Relaxed structures from a DFT study of these cases:
- solid Zr(C7H7)2Cl2 (C7H7 has SMILES C=Cc1cc[cH-]c1); molecular crystal, 2 formula units per primitive cell
- gaseous Zr(C7H7)2Cl2 (C7H7 has SMILES C=Cc1cc[cH-]c1); 2 formula units per primitive cell

They can include metastable forms, forms that only their symmetry keeps from distorting, and reference structures, such as a clean host or a free molecule. Many lattices were held, and may come from another functional.

The crystal (Zr(C7H7)2Cl2), relaxed in rev-vdW-DF2 with the lattice free:
{"group": "C2/c", "cell": {"a": 14.549, "b": 6.593, "c": 14.205, "beta": 103.87}, "sites": [["C", "8f", 0.0392, 0.0369, 0.3872], ["C", "8f", 0.068, 0.2276, 0.4303], ["C", "8f", 0.0999, 0.0122, 0.825], ["C", "8f", 0.1453, 0.3004, 0.3945], ["C", "8f", 0.1639, 0.1503, 0.3283], ["C", "8f", 0.1944, 0.4919, 0.4208], ["C", "8f", 0.2247, 0.0442, 0.1025], ["Cl", "8f", 0.0898, 0.4764, 0.6753], ["H", "8f", 0.0177, 0.0581, 0.5997], ["H", "8f", 0.0367, 0.3083, 0.4818], ["H", "8f", 0.0971, 0.1511, 0.7828], ["H", "8f", 0.1609, 0.4024, 0.9619], ["H", "8f", 0.1893, 0.0601, 0.6424], ["H", "8f", 0.1915, 0.1917, 0.0833], ["H", "8f", 0.2184, 0.1595, 0.2876], ["Zr", "4e", 0, 0.2818, 0.25]]}

A free molecule (14 C, 2 Cl, 14 H and 1 Zr atoms), relaxed in rev-vdW-DF2:
31
pbc="F F F"
H 2.918 3.397 -0.307
H 4.174 2.823 -1.551
H -2.18 -3.186 -2.291
H -2.625 -2.379 -3.905
H 3.842 0.502 -0.883
H -2.79 -0.2 -2.823
H -0.018 1.064 3.019
H 0.971 -1.439 2.684
H -1.517 -1.504 2.384
H -2.29 1.061 1.961
H 1.206 2.681 1.258
H 2.827 -1.333 0.737
H -1.571 -2.786 0.024
H -2.849 1.327 -0.659
Cl -0.08 1.917 -1.439
Cl 0.901 -1.682 -1.453
C 3.466 2.57 -0.762
C -2.444 -2.277 -2.835
C 3.275 1.297 -0.388
C -2.531 -1.084 -2.231
C 0.743 0.766 2.301
C 1.259 -0.554 2.123
C -1.802 -1.07 1.429
C -2.205 0.282 1.207
C 1.401 1.62 1.388
C 2.253 -0.493 1.119
C -1.85 -1.748 0.191
C -2.524 0.416 -0.164
C 2.355 0.848 0.648
C -2.308 -0.834 -0.814
Zr -0.009 -0.003 0.032

A free molecule (14 C, 2 Cl, 14 H and 1 Zr atoms), relaxed in rev-vdW-DF2:
31
pbc="F F F"
H -4.234 -1.246 -3.189
H -2.99 -2.483 -2.573
H 1.685 1.112 3.493
H 0.923 2.795 3.706
H -3.662 0.295 -1.389
H 1.017 3.192 1.301
H 0.337 -2.516 1.164
H -0.413 -0.181 2.35
H 2.921 -1.64 -0.546
H 2.964 0.383 -2.327
H -1.168 -2.846 -1.029
H -2.391 0.881 0.877
H 2.054 -0.66 1.809
H 2.078 2.603 -1.088
Cl 0.388 -1.119 -2.847
Cl -0.817 2.107 -1.368
C -3.476 -1.512 -2.453
C 1.319 2.034 3.033
C -3.154 -0.672 -1.459
C 1.372 2.24 1.708
C -0.443 -1.84 0.821
C -0.836 -0.616 1.447
C 2.644 -0.607 -0.343
C 2.677 0.464 -1.283
C -1.25 -2.024 -0.324
C -1.887 -0.063 0.681
C 2.173 -0.094 0.889
C 2.209 1.624 -0.636
C -2.154 -0.923 -0.429
C 1.885 1.297 0.721
Zr 0.23 0.017 -0.716

A free molecule (14 C, 2 Cl, 14 H and 1 Zr atoms), relaxed in rev-vdW-DF2:
31
pbc="F F F"
H -3.301 1.941 3.958
H -3.536 0.557 2.74
H 0.719 -3.144 -2.266
H 2.403 -3.674 -1.684
H -0.88 1.822 3.695
H 3.065 -1.355 -1.338
H -0.409 -2.233 -0.021
H 1.906 -1.295 0.991
H -1.514 1.284 -2.932
H 0.644 2.844 -2.515
H -2.433 -0.849 1.101
H 1.307 0.646 2.77
H -0.84 -1.255 -2.379
H 2.679 1.253 -1.738
Cl -2.218 1.971 -0.209
Cl 1.322 2.715 0.673
C -2.853 1.211 3.285
C 1.703 -2.862 -1.884
C -1.523 1.138 3.131
C 2.052 -1.581 -1.691
C -0.317 -1.44 0.717
C 0.911 -0.941 1.248
C -0.529 0.941 -2.632
C 0.605 1.762 -2.412
C -1.376 -0.725 1.321
C 0.593 0.059 2.198
C -0.18 -0.393 -2.309
C 1.672 0.926 -1.991
C -0.822 0.207 2.259
C 1.211 -0.421 -1.951
Zr -0.058 0.891 -0.133
